Relaxed structures: amorphous Si0.7La0.3O1.13N0.48 on 4H-SiC

The learned potential PET-MAD made the insulator by melting and quenching. DFT then relaxed each cell, the stacks only partly.

A periodic stack with two interfaces, and hydrogen caps where the channel is cut (C120H24La12N22O53Si148), relaxed in r2SCAN:
379
Lattice="9.2284 5.328 0 -9.2284 5.328 0 0 0 45.0702" pbc="T T T"
Si 1.515 2.713 0.027
Si -6.164 5.319 0.022
Si -0.014 5.387 0.005
Si 0.029 0.071 0.082
Si -1.565 2.687 0.073
Si -3.1 5.3 0.077
Si 1.543 8.003 0.068
C 4.633 4.421 0.441
C 3.067 1.791 0.551
C -1.533 4.456 0.636
C 1.524 4.471 0.635
C 7.719 4.475 0.644
C -3.031 7.113 0.594
C 0.004 7.13 0.65
C 3.075 7.074 0.614
C 6.138 7.094 0.575
C -0.005 1.827 0.699
C -4.635 4.437 0.673
C -7.7 4.457 0.668
Si 4.618 4.435 2.44
Si 3.078 1.779 2.482
Si -7.692 4.443 2.536
Si -4.622 4.437 2.526
Si -1.533 4.443 2.526
Si 1.535 4.447 2.516
Si 7.694 4.444 2.52
Si -3.069 7.11 2.49
Si -0.001 7.106 2.527
Si 3.079 7.091 2.499
Si 6.143 7.097 2.492
Si 0.001 1.786 2.551
C -1.538 0.888 3.142
C 1.538 0.888 3.142
C -6.152 3.552 3.142
C -3.076 3.552 3.142
C 0 3.552 3.142
C 3.076 3.552 3.142
C 6.152 3.552 3.142
C -4.614 6.216 3.142
C -1.538 6.216 3.142
C 1.538 6.216 3.142
C 4.614 6.216 3.142
C 0 8.88 3.142
Si -1.538 0.888 5.036
Si 1.538 0.888 5.036
Si -6.152 3.552 5.036
Si -3.076 3.552 5.036
Si 0 3.552 5.036
Si 3.076 3.552 5.036
Si 6.152 3.552 5.036
Si -4.614 6.216 5.036
Si -1.538 6.216 5.036
Si 1.538 6.216 5.036
Si 4.614 6.216 5.036
Si 0 8.88 5.036
C -3.076 1.776 5.666
C 0 1.776 5.666
C 3.076 1.776 5.666
C -7.69 4.44 5.666
C -4.614 4.44 5.666
C -1.538 4.44 5.666
C 1.538 4.44 5.666
C 4.614 4.44 5.666
C 7.69 4.44 5.666
C -3.076 7.104 5.666
C 0 7.104 5.666
C 3.076 7.104 5.666
Si -3.076 1.776 7.554
Si 0 1.776 7.554
Si 3.076 1.776 7.554
Si -7.69 4.44 7.554
Si -4.614 4.44 7.554
Si -1.538 4.44 7.554
Si 1.538 4.44 7.554
Si 4.614 4.44 7.554
Si 7.69 4.44 7.554
Si -3.076 7.104 7.554
Si 0 7.104 7.554
Si 3.076 7.104 7.554
C 0 0 8.178
C -4.614 2.664 8.178
C -1.538 2.664 8.178
C 1.538 2.664 8.178
C 4.614 2.664 8.178
C -6.152 5.328 8.178
C -3.076 5.328 8.178
C 0 5.328 8.178
C 3.076 5.328 8.178
C 6.152 5.328 8.178
C -1.538 7.992 8.178
C 1.538 7.992 8.178
Si 0 0 10.071
Si -4.614 2.664 10.071
Si -1.538 2.664 10.071
Si 1.538 2.664 10.071
Si 4.614 2.664 10.071
Si -6.152 5.328 10.071
Si -3.076 5.328 10.071
Si 0 5.328 10.071
Si 3.076 5.328 10.071
Si 6.152 5.328 10.071
Si -1.538 7.992 10.071
Si 1.538 7.992 10.071
C -3.076 1.776 10.702
C 0 1.776 10.702
C 3.076 1.776 10.702
C -7.69 4.44 10.702
C -4.614 4.44 10.702
C -1.538 4.44 10.702
C 1.538 4.44 10.702
C 4.614 4.44 10.702
C 7.69 4.44 10.702
C -3.076 7.104 10.702
C 0 7.104 10.702
C 3.076 7.104 10.702
H -3.076 1.776 11.772
H 0 1.776 11.772
H 3.076 1.776 11.772
H -7.69 4.44 11.772
H -4.614 4.44 11.772
H -1.538 4.44 11.772
H 1.538 4.44 11.772
H 4.614 4.44 11.772
H 7.69 4.44 11.772
H -3.076 7.104 11.772
H 0 7.104 11.772
H 3.076 7.104 11.772
H -3.076 1.776 15.632
H 0 1.776 15.632
H 3.076 1.776 15.632
H -7.69 4.44 15.632
H -4.614 4.44 15.632
H -1.538 4.44 15.632
H 1.538 4.44 15.632
H 4.614 4.44 15.632
H 7.69 4.44 15.632
H -3.076 7.104 15.632
H 0 7.104 15.632
H 3.076 7.104 15.632
C -3.076 1.776 16.702
C 0 1.776 16.702
C 3.076 1.776 16.702
C -7.69 4.44 16.702
C -4.614 4.44 16.702
C -1.538 4.44 16.702
C 1.538 4.44 16.702
C 4.614 4.44 16.702
C 7.69 4.44 16.702
C -3.076 7.104 16.702
C 0 7.104 16.702
C 3.076 7.104 16.702
Si 0 0 17.333
Si -4.614 2.664 17.333
Si -1.538 2.664 17.333
Si 1.538 2.664 17.333
Si 4.614 2.664 17.333
Si -6.152 5.328 17.333
Si -3.076 5.328 17.333
Si 0 5.328 17.333
Si 3.076 5.328 17.333
Si 6.152 5.328 17.333
Si -1.538 7.992 17.333
Si 1.538 7.992 17.333
C 0 0 19.227
C -4.614 2.664 19.227
C -1.538 2.664 19.227
C 1.538 2.664 19.227
C 4.614 2.664 19.227
C -6.152 5.328 19.227
C -3.076 5.328 19.227
C 0 5.328 19.227
C 3.076 5.328 19.227
C 6.152 5.328 19.227
C -1.538 7.992 19.227
C 1.538 7.992 19.227
Si -3.076 1.776 19.85
Si 0 1.776 19.85
Si 3.076 1.776 19.85
Si -7.69 4.44 19.85
Si -4.614 4.44 19.85
Si -1.538 4.44 19.85
Si 1.538 4.44 19.85
Si 4.614 4.44 19.85
Si 7.69 4.44 19.85
Si -3.076 7.104 19.85
Si 0 7.104 19.85
Si 3.076 7.104 19.85
C -3.076 1.776 21.738
C 0 1.776 21.738
C 3.076 1.776 21.738
C -7.69 4.44 21.738
C -4.614 4.44 21.738
C -1.538 4.44 21.738
C 1.538 4.44 21.738
C 4.614 4.44 21.738
C 7.69 4.44 21.738
C -3.076 7.104 21.738
C 0 7.104 21.738
C 3.076 7.104 21.738
Si -1.538 0.888 22.369
Si 1.538 0.888 22.369
Si -6.152 3.552 22.369
Si -3.076 3.552 22.369
Si 0 3.552 22.369
Si 3.076 3.552 22.369
Si 6.152 3.552 22.369
Si -4.614 6.216 22.369
Si -1.538 6.216 22.369
Si 1.538 6.216 22.369
Si 4.614 6.216 22.369
Si 0 8.88 22.369
C -1.538 0.888 24.262
C 1.538 0.888 24.262
C -6.152 3.552 24.262
C -3.076 3.552 24.262
C 0 3.552 24.262
C 3.076 3.552 24.262
C 6.152 3.552 24.262
C -4.614 6.216 24.262
C -1.538 6.216 24.262
C 1.538 6.216 24.262
C 4.614 6.216 24.262
C 0 8.88 24.262
Si 3.094 7.108 24.807
Si 0.004 1.761 24.924
Si -4.609 4.444 24.869
Si -1.54 4.436 24.857
Si 1.541 4.433 24.919
Si 7.687 4.442 24.896
Si 4.591 4.452 24.95
Si -6.157 7.095 24.898
Si -3.08 7.104 24.896
Si -0.008 7.107 24.898
Si 6.152 7.101 24.891
Si 1.545 9.743 24.911
C 3.161 7.134 26.603
C -1.546 4.421 26.702
C -4.586 4.454 26.736
C 1.521 4.425 26.838
C 7.666 4.436 26.782
C -6.17 7.063 26.774
C -3.098 7.11 26.815
C -0.036 7.094 26.813
C 6.155 7.096 26.788
C 1.561 9.67 26.837
C 0.006 1.714 26.858
C 4.546 4.47 26.976
Si -4.594 2.696 27.335
Si -1.535 2.65 27.366
Si -6.133 5.259 27.401
Si -3.055 5.315 27.363
Si -0.031 5.299 27.373
Si 1.625 7.789 27.378
Si -4.67 7.958 27.432
Si -1.58 8.009 27.413
Si 0.017 10.546 27.445
Si 1.544 2.617 27.524
Si 6.147 5.347 27.465
Si 2.911 5.533 27.484
N 2.068 6.669 28.746
O -4.645 2.867 28.963
O -1.554 2.884 28.995
O -2.842 5.25 29.033
O -0.227 5.155 28.999
N -6.008 5.233 29.145
O 6.269 5.433 29.077
O -4.791 7.656 29.086
O -1.711 8.167 29.09
O 0.054 10.158 29.062
N 1.701 2.438 29.214
Si -1.543 4.4 29.611
Si -6.204 6.86 29.706
Si -5.336 3.877 30.047
Si -0.636 9.053 30.039
Si 1.766 7.017 30.411
O 0.302 7.825 30.572
Si 6.18 5.515 30.714
O 2.754 8.293 30.813
O -1.286 4.332 31.171
N 7.635 4.534 31.232
N 4.831 4.604 31.241
La -3.545 7.699 31.158
O -4.508 4.424 31.311
O -5.985 6.975 31.318
O 6.165 6.977 31.295
La 0.92 3.144 31.541
N 1.985 5.687 31.474
Si 3.527 5.245 32.094
O -8.346 4.843 32.391
O -0.625 1.557 32.648
Si 8.575 5.259 32.584
La -2.537 3.18 32.872
La -6.176 4.911 33.024
O 3.061 3.987 33.148
O 3.816 6.486 33.197
O -3.862 7.764 33.521
O 0.091 4.002 33.595
O -3.567 5.216 33.665
O 7.859 4.66 33.983
La 1.004 5.891 34.015
Si 4.089 3.277 34.298
O -1.443 6.801 34.345
Si -3.041 6.528 34.411
O 1.945 8.628 34.488
Si 4.642 6.333 34.612
N 6.252 6.838 34.727
N 4.99 4.646 34.867
N 3.107 2.079 35.032
Si 6.697 5.218 35.06
La 0.275 2.603 35.699
O 3.721 7.164 35.7
O -3.707 6.732 35.886
Si 2.812 8.569 35.87
N -5.39 4.6 36.11
O 1.475 4.754 36.083
La -0.455 8.217 36.13
Si -5.344 6.394 36.162
N 7.365 4.868 36.561
O -1.496 3.642 36.656
O 1.033 0.895 36.933
O 1.713 8.217 37.007
O -1.194 6.317 37.354
O 3.715 4.944 37.545
Si 2.176 4.616 37.582
Si -1.65 4.776 37.77
Si -4.884 4.71 37.897
N -5.664 6.353 37.909
La 5.125 6.63 37.902
O -3.276 5.1 38.116
Si 7.528 4.674 38.209
Si 1.851 1.372 38.252
N 1.519 3.163 38.413
O -0.664 8.787 38.502
N -5.159 3.296 38.723
O 1.447 5.61 38.735
O 6.102 4.13 38.825
O 7.949 6.018 39.051
N -1.024 4.509 39.344
Si 0.636 4.342 39.507
La -2.199 7.022 39.528
La 1.672 8.28 39.464
N -7.831 5.856 39.685
Si -0.173 0.597 40.279
O 4.011 3.544 40.328
Si 5.257 4.548 40.271
N 5.157 6.212 40.257
O 0.117 7.204 40.981
La -3.856 3.019 41.078
O 1.248 4.305 41.077
O -4.31 5.829 41.13
O -0.327 1.907 41.278
La 3.007 1.888 41.331
O 6.338 3.716 41.269
O 2.957 8.875 41.29
O -0.629 10.054 41.304
O -2.059 6.425 41.806
Si -0.574 6.879 42.39
Si -1.797 9.535 42.368
Si -3.571 6.315 42.497
Si 1.338 4.545 42.691
Si -0.145 1.934 42.886
Si 2.979 8.835 42.878
N -4.48 7.522 43.226
N 1.237 2.887 43.323
O 2.757 5.098 43.328
N 0.089 5.559 43.316
N 4.41 8.074 43.329
N -1.171 8.234 43.335
O -6.274 5.094 43.445
O 6.593 5.23 43.352
O 0.09 0.439 43.524
O -1.486 2.623 43.481
O -3.157 5.122 43.526
O 1.64 8.116 43.499
Si -4.569 7.907 44.877
Si 3.049 5.31 44.977
Si 6.22 5.32 44.98
Si 4.596 7.992 45.001
Si -1.477 8.053 45.055

A periodic stack with two interfaces, and hydrogen caps where the channel is cut (C120H24La12N22O53Si148), relaxed in r2SCAN:
379
Lattice="9.2284 5.328 0 -9.2284 5.328 0 0 0 45.9202" pbc="T T T"
Si 1.523 2.668 0.026
Si 4.602 2.725 0.008
Si -1.517 8.048 0.009
Si 1.493 7.961 0.041
Si 4.561 8.016 0.046
Si -0.021 0.048 0.107
Si 6.161 5.328 0.108
Si 3.105 5.353 0.075
C -7.689 4.463 0.525
C -3.082 7.118 0.521
C -3.084 1.798 0.568
C -4.624 4.458 0.61
C -1.581 4.464 0.557
C 1.516 4.466 0.565
C -6.15 7.104 0.557
C -0.008 1.805 0.69
C 4.627 4.462 0.712
C 7.69 4.473 0.691
C -0.038 7.128 0.7
C 3.052 7.121 0.709
Si -3.078 1.781 2.511
Si -0.001 1.782 2.55
Si -7.682 4.445 2.489
Si -4.616 4.448 2.497
Si -1.552 4.447 2.484
Si 1.531 4.446 2.5
Si -6.149 7.096 2.488
Si -3.075 7.098 2.474
Si -0.008 7.105 2.544
Si 4.618 4.443 2.561
Si 7.69 4.441 2.559
Si 3.069 7.106 2.552
C -1.538 0.888 3.142
C 1.538 0.888 3.142
C -6.152 3.552 3.142
C -3.076 3.552 3.142
C 0 3.552 3.142
C 3.076 3.552 3.142
C 6.152 3.552 3.142
C -4.614 6.216 3.142
C -1.538 6.216 3.142
C 1.538 6.216 3.142
C 4.614 6.216 3.142
C 0 8.88 3.142
Si -1.538 0.888 5.036
Si 1.538 0.888 5.036
Si -6.152 3.552 5.036
Si -3.076 3.552 5.036
Si 0 3.552 5.036
Si 3.076 3.552 5.036
Si 6.152 3.552 5.036
Si -4.614 6.216 5.036
Si -1.538 6.216 5.036
Si 1.538 6.216 5.036
Si 4.614 6.216 5.036
Si 0 8.88 5.036
C -3.076 1.776 5.666
C 0 1.776 5.666
C 3.076 1.776 5.666
C -7.69 4.44 5.666
C -4.614 4.44 5.666
C -1.538 4.44 5.666
C 1.538 4.44 5.666
C 4.614 4.44 5.666
C 7.69 4.44 5.666
C -3.076 7.104 5.666
C 0 7.104 5.666
C 3.076 7.104 5.666
Si -3.076 1.776 7.554
Si 0 1.776 7.554
Si 3.076 1.776 7.554
Si -7.69 4.44 7.554
Si -4.614 4.44 7.554
Si -1.538 4.44 7.554
Si 1.538 4.44 7.554
Si 4.614 4.44 7.554
Si 7.69 4.44 7.554
Si -3.076 7.104 7.554
Si 0 7.104 7.554
Si 3.076 7.104 7.554
C 0 0 8.178
C -4.614 2.664 8.178
C -1.538 2.664 8.178
C 1.538 2.664 8.178
C 4.614 2.664 8.178
C -6.152 5.328 8.178
C -3.076 5.328 8.178
C 0 5.328 8.178
C 3.076 5.328 8.178
C 6.152 5.328 8.178
C -1.538 7.992 8.178
C 1.538 7.992 8.178
Si 0 0 10.071
Si -4.614 2.664 10.071
Si -1.538 2.664 10.071
Si 1.538 2.664 10.071
Si 4.614 2.664 10.071
Si -6.152 5.328 10.071
Si -3.076 5.328 10.071
Si 0 5.328 10.071
Si 3.076 5.328 10.071
Si 6.152 5.328 10.071
Si -1.538 7.992 10.071
Si 1.538 7.992 10.071
C -3.076 1.776 10.702
C 0 1.776 10.702
C 3.076 1.776 10.702
C -7.69 4.44 10.702
C -4.614 4.44 10.702
C -1.538 4.44 10.702
C 1.538 4.44 10.702
C 4.614 4.44 10.702
C 7.69 4.44 10.702
C -3.076 7.104 10.702
C 0 7.104 10.702
C 3.076 7.104 10.702
H -3.076 1.776 11.772
H 0 1.776 11.772
H 3.076 1.776 11.772
H -7.69 4.44 11.772
H -4.614 4.44 11.772
H -1.538 4.44 11.772
H 1.538 4.44 11.772
H 4.614 4.44 11.772
H 7.69 4.44 11.772
H -3.076 7.104 11.772
H 0 7.104 11.772
H 3.076 7.104 11.772
H -3.076 1.776 15.632
H 0 1.776 15.632
H 3.076 1.776 15.632
H -7.69 4.44 15.632
H -4.614 4.44 15.632
H -1.538 4.44 15.632
H 1.538 4.44 15.632
H 4.614 4.44 15.632
H 7.69 4.44 15.632
H -3.076 7.104 15.632
H 0 7.104 15.632
H 3.076 7.104 15.632
C -3.076 1.776 16.702
C 0 1.776 16.702
C 3.076 1.776 16.702
C -7.69 4.44 16.702
C -4.614 4.44 16.702
C -1.538 4.44 16.702
C 1.538 4.44 16.702
C 4.614 4.44 16.702
C 7.69 4.44 16.702
C -3.076 7.104 16.702
C 0 7.104 16.702
C 3.076 7.104 16.702
Si 0 0 17.333
Si -4.614 2.664 17.333
Si -1.538 2.664 17.333
Si 1.538 2.664 17.333
Si 4.614 2.664 17.333
Si -6.152 5.328 17.333
Si -3.076 5.328 17.333
Si 0 5.328 17.333
Si 3.076 5.328 17.333
Si 6.152 5.328 17.333
Si -1.538 7.992 17.333
Si 1.538 7.992 17.333
C 0 0 19.227
C -4.614 2.664 19.227
C -1.538 2.664 19.227
C 1.538 2.664 19.227
C 4.614 2.664 19.227
C -6.152 5.328 19.227
C -3.076 5.328 19.227
C 0 5.328 19.227
C 3.076 5.328 19.227
C 6.152 5.328 19.227
C -1.538 7.992 19.227
C 1.538 7.992 19.227
Si -3.076 1.776 19.85
Si 0 1.776 19.85
Si 3.076 1.776 19.85
Si -7.69 4.44 19.85
Si -4.614 4.44 19.85
Si -1.538 4.44 19.85
Si 1.538 4.44 19.85
Si 4.614 4.44 19.85
Si 7.69 4.44 19.85
Si -3.076 7.104 19.85
Si 0 7.104 19.85
Si 3.076 7.104 19.85
C -3.076 1.776 21.738
C 0 1.776 21.738
C 3.076 1.776 21.738
C -7.69 4.44 21.738
C -4.614 4.44 21.738
C -1.538 4.44 21.738
C 1.538 4.44 21.738
C 4.614 4.44 21.738
C 7.69 4.44 21.738
C -3.076 7.104 21.738
C 0 7.104 21.738
C 3.076 7.104 21.738
Si -1.538 0.888 22.368
Si 1.538 0.888 22.368
Si -6.152 3.552 22.368
Si -3.076 3.552 22.368
Si 0 3.552 22.368
Si 3.076 3.552 22.368
Si 6.152 3.552 22.368
Si -4.614 6.216 22.368
Si -1.538 6.216 22.368
Si 1.538 6.216 22.368
Si 4.614 6.216 22.368
Si 0 8.88 22.368
C -1.538 0.888 24.262
C 1.538 0.888 24.262
C -6.152 3.552 24.262
C -3.076 3.552 24.262
C 0 3.552 24.262
C 3.076 3.552 24.262
C 6.152 3.552 24.262
C -4.614 6.216 24.262
C -1.538 6.216 24.262
C 1.538 6.216 24.262
C 4.614 6.216 24.262
C 0 8.88 24.262
Si 0 1.768 24.876
Si -4.604 4.439 24.918
Si -1.541 4.436 24.882
Si 1.543 4.431 24.905
Si 4.618 4.436 24.874
Si 7.691 4.441 24.869
Si -6.152 7.097 24.876
Si -3.078 7.095 24.917
Si 0.006 7.1 24.893
Si 3.074 7.105 24.909
Si 6.157 7.095 24.907
Si 1.538 9.762 24.925
C 0 1.738 26.732
C -1.526 4.419 26.728
C 4.621 4.416 26.735
C -6.15 7.069 26.739
C -1.53 9.744 26.722
C -4.583 4.424 26.808
C 1.562 4.407 26.827
C -3.074 7.084 26.835
C 0.02 7.08 26.785
C 3.08 7.094 26.8
C 6.175 7.063 26.806
C 1.54 9.747 26.863
Si 0.003 5.296 27.345
Si -1.519 7.983 27.338
Si -1.509 2.648 27.369
Si 1.524 2.589 27.398
Si -6.113 5.303 27.39
Si 3.114 5.321 27.384
Si 6.165 5.266 27.393
Si 9.191 5.309 27.422
Si -4.637 7.967 27.377
Si 4.649 7.968 27.432
Si -3.027 5.294 27.544
Si 1.548 7.957 27.495
O -0.09 5.249 29.009
O 3.365 5.292 29.027
O 4.682 7.946 29.03
O -1.351 8.198 28.976
N 1.489 2.237 29.11
N 4.283 2.741 29.114
N -1.241 2.765 29.081
N 6.116 4.901 29.122
O -6.014 5.481 29.059
O 1.522 7.9 29.146
N -2.782 5.218 29.209
N 8.866 5.416 29.153
Si -1.442 4.37 29.636
Si 4.571 4.36 29.64
Si -6.209 7.024 29.675
Si -0.054 1.697 29.778
Si -1.599 9.666 29.817
La -0.094 7.033 30.731
La 3.392 8.377 30.715
O -0.919 4.449 31.239
O 4.511 4.517 31.267
O -6.219 6.898 31.268
N -1.423 9.11 31.401
N -0.148 1.747 31.453
N 2.316 6.161 31.953
Si -0.693 3.122 32.21
O -5.719 4.545 32.392
Si 3.805 5.553 32.362
Si -5.489 6.109 32.501
O 4.876 6.869 32.544
O 1.144 8.335 32.484
O -3.974 6.595 32.642
O -2.17 2.927 32.895
La 0.045 10.396 32.913
La -3.273 8.602 33.13
Si 1.67 6.998 33.282
O 0.29 3.445 33.495
Si 6.225 7.02 33.48
O 6.957 5.599 33.602
O 4.039 4.69 33.688
O -6.42 6.605 33.779
O 0.249 6.407 33.941
O 2.71 7.128 34.513
O -3.26 2.153 35.113
Si 0.369 3.222 35.078
O 4.617 2.733 35.241
Si -5.971 7.2 35.234
O 0.188 9.473 35.16
Si -0.279 6.194 35.475
O -0.602 1.984 35.569
O 1.857 2.804 35.608
O -1.804 6.695 35.692
O -0.07 4.592 35.84
La 4.259 5.463 35.875
La 2.34 8.917 35.951
Si -2.091 1.734 36.256
N -5.923 5.974 36.409
O 6.762 5.534 36.589
O 0.558 6.964 36.644
La -1.144 8.887 36.913
La -3.69 5.789 37.141
N 3.394 7.09 37.358
O -2.061 2.628 37.614
O 3.351 4.045 37.612
O -3.431 7.981 37.891
O 1.087 9.781 37.902
La 1.66 1.523 37.968
Si 4.458 3.309 38.537
La 1.445 5.473 38.491
N -4.436 4.01 38.7
Si 3.921 7.869 38.717
N 0.351 3.372 38.779
Si -1.195 2.756 39.068
O 3.594 2.181 39.375
O -0.376 8.323 39.364
Si 1.049 9.144 39.422
O 5.218 4.401 39.505
O -1.062 1.179 39.641
N 2.473 8.309 39.805
O -2.99 5.921 39.878
Si -3.537 4.405 40.093
O -2.163 3.498 40.154
N 4.571 6.971 40.157
O 2.774 4.827 40.372
O -8.258 5.151 40.401
Si 4.34 5.33 40.568
La -2.258 7.876 40.765
Si -0.377 0.588 41.017
Si 3.646 8.127 41.071
La 2.723 2.683 41.487
N -4.578 4.128 41.63
N 7.901 4.8 41.905
N 0.298 1.815 41.984
N 4.761 4.483 41.992
O -0.362 7.058 41.999
O -4.694 6.718 42.246
O 2.969 7.21 42.207
Si -4.636 5.294 42.977
Si 7.805 4.527 43.494
Si -0.052 7.132 43.53
Si -0.018 1.926 43.561
Si 4.663 4.537 43.59
Si 3.031 7.095 43.766
O -5.94 5.261 44.112
O -3.37 5.25 44.124
N -1.205 8.31 44.229
O -0.296 0.262 44.322
O 1.333 2.503 44.31
O -1.318 2.612 44.277
O 4.543 3.074 44.33
O 6.259 5.066 44.295
N 3.418 5.494 44.299
O -0.259 5.664 44.297
N 1.491 7.63 44.272
O 4.285 7.989 44.351
Si -6.112 5.321 45.758
Si -3.138 5.325 45.756
Si -1.526 2.693 45.913
Si -0.058 5.393 45.9
